Relaxed structures: Fm-3m Al(110) on Pmmn RuB2(100)

5 cells of Al(110) on 3 of RuB2(100), with [001] along [001]; the film is strained by +1.5% and −0.9% in the plane and −0.1% along its normal. The learned potential PET-MAD placed the film on the substrate, for up to three pairs of terminations. DFT then relaxed up to 6 Å on each side of the interface, with the rest of the substrate held and the rest of the film rigid, and the same atoms of each slab alone.

The interface (Al45B48Ru24), relaxed in r2SCAN+rVV10:
117
Lattice="4.0377 0 0 0 13.9347 0 0 0 36" pbc="T T F"
B 1.484 0.85 6.507
B 1.487 3.806 6.51
B 1.484 5.495 6.507
B 1.487 8.451 6.51
B 1.484 10.14 6.507
B 1.487 13.096 6.51
Ru 3.456 0.003 6.573
Ru 3.456 4.648 6.573
Ru 3.456 9.293 6.573
B 2.619 1.426 7.801
Ru 0.655 2.326 7.762
B 2.62 3.224 7.798
B 2.619 6.071 7.801
Ru 0.655 6.971 7.762
B 2.62 7.868 7.798
B 2.619 10.716 7.801
Ru 0.655 11.616 7.762
B 2.62 12.513 7.798
Ru 3.449 0.003 9.318
B 1.493 0.909 9.253
B 1.494 3.738 9.255
Ru 3.449 4.648 9.318
B 1.493 5.554 9.253
B 1.494 8.383 9.255
Ru 3.449 9.293 9.318
B 1.493 10.199 9.253
B 1.494 13.028 9.255
B 2.578 1.41 10.694
Ru 0.618 2.324 10.682
B 2.58 3.237 10.692
B 2.578 6.054 10.694
Ru 0.618 6.969 10.682
B 2.58 7.882 10.692
B 2.578 10.699 10.694
Ru 0.618 11.614 10.682
B 2.58 12.527 10.692
B 1.469 0.912 12.126
B 1.474 3.727 12.131
B 1.474 5.564 12.13
B 1.47 8.38 12.125
Ru 3.43 9.295 12.139
B 1.466 10.211 12.133
B 1.466 13.016 12.133
Ru 3.43 13.931 12.139
Ru 3.436 4.645 12.162
Ru 0.615 2.309 13.527
Ru 0.616 6.982 13.524
B 2.572 1.406 13.574
B 2.575 3.22 13.568
B 2.575 6.071 13.568
B 2.572 7.884 13.572
B 2.552 10.703 13.576
Ru 0.596 11.613 13.554
B 2.552 12.524 13.577
B 1.474 0.909 15.026
B 1.466 3.744 14.983
B 1.466 5.548 14.983
B 1.473 8.384 15.022
Ru 3.393 9.306 14.987
B 1.448 10.188 15.041
B 1.448 13.039 15.043
Ru 3.394 13.92 14.987
Ru 3.411 4.646 15.056
Ru 0.604 2.379 16.402
B 2.592 3.164 16.353
B 2.587 6.125 16.359
Ru 0.6 6.918 16.39
B 2.544 10.75 16.434
B 2.545 12.473 16.434
B 2.583 1.418 16.504
B 2.58 7.874 16.502
Ru 0.569 11.613 16.5
Al 3.942 0.018 17.516
Al 3.944 9.269 17.516
Al 0.334 4.652 17.56
Al 1.817 1.638 18.562
Al 1.813 7.631 18.557
Al 0.686 11.605 19.1
Al 3.768 3.27 19.859
Al 3.763 6.002 19.865
Al 3.902 0.291 20.058
Al 3.9 8.98 20.056
Al 1.805 1.86 21.267
Al 1.787 4.633 21.262
Al 1.801 7.408 21.265
Al 1.877 10.277 21.292
Al 1.879 12.926 21.291
Al 3.814 3.233 22.72
Al 3.815 6.032 22.72
Al 3.855 0.43 22.775
Al 3.854 8.833 22.775
Al 3.84 11.599 22.775
Al 1.817 1.844 24.2
Al 1.817 4.631 24.2
Al 1.817 7.418 24.2
Al 1.817 10.205 24.2
Al 1.817 12.992 24.2
Al 3.835 0.448 25.637
Al 3.835 3.235 25.637
Al 3.835 6.021 25.637
Al 3.835 8.808 25.637
Al 3.835 11.595 25.637
Al 1.817 1.839 27.001
Al 1.817 4.626 27.001
Al 1.817 7.413 27.001
Al 1.817 10.2 27.001
Al 1.817 12.987 27.001
Al 3.836 0.439 28.47
Al 3.836 3.226 28.47
Al 3.836 6.013 28.47
Al 3.836 8.8 28.47
Al 3.836 11.587 28.47
Al 1.817 1.83 29.775
Al 1.817 4.617 29.775
Al 1.817 7.404 29.775
Al 1.817 10.191 29.775
Al 1.817 12.978 29.775

The strained slab of Fm-3m Al(110) alone (Al45), relaxed in r2SCAN+rVV10:
45
Lattice="4.0377 0 0 0 13.9347 0 0 0 25.6" pbc="T T F"
Al 2.313 1.861 7.137
Al 2.313 4.648 7.137
Al 2.313 7.435 7.137
Al 2.313 10.222 7.137
Al 2.313 13.009 7.137
Al 0.294 0.468 8.449
Al 0.294 3.255 8.449
Al 0.294 6.042 8.449
Al 0.294 8.829 8.449
Al 0.294 11.616 8.449
Al 2.313 1.862 9.933
Al 2.313 4.649 9.933
Al 2.313 7.436 9.933
Al 2.313 10.223 9.933
Al 2.313 13.01 9.933
Al 0.295 0.47 11.337
Al 0.295 3.257 11.337
Al 0.295 6.044 11.337
Al 0.295 8.831 11.337
Al 0.295 11.617 11.337
Al 2.314 1.865 12.793
Al 2.314 4.652 12.793
Al 2.314 7.439 12.793
Al 2.314 10.226 12.793
Al 2.314 13.013 12.793
Al 0.293 0.468 14.23
Al 0.293 3.255 14.23
Al 0.293 6.042 14.23
Al 0.293 8.829 14.23
Al 0.293 11.616 14.23
Al 2.313 1.86 15.595
Al 2.313 4.647 15.595
Al 2.313 7.434 15.595
Al 2.313 10.221 15.595
Al 2.313 13.008 15.595
Al 0.294 0.46 17.064
Al 0.294 3.247 17.064
Al 0.294 6.034 17.064
Al 0.294 8.821 17.064
Al 0.294 11.608 17.064
Al 2.313 1.851 18.369
Al 2.313 4.638 18.369
Al 2.313 7.425 18.369
Al 2.313 10.212 18.369
Al 2.313 12.999 18.369
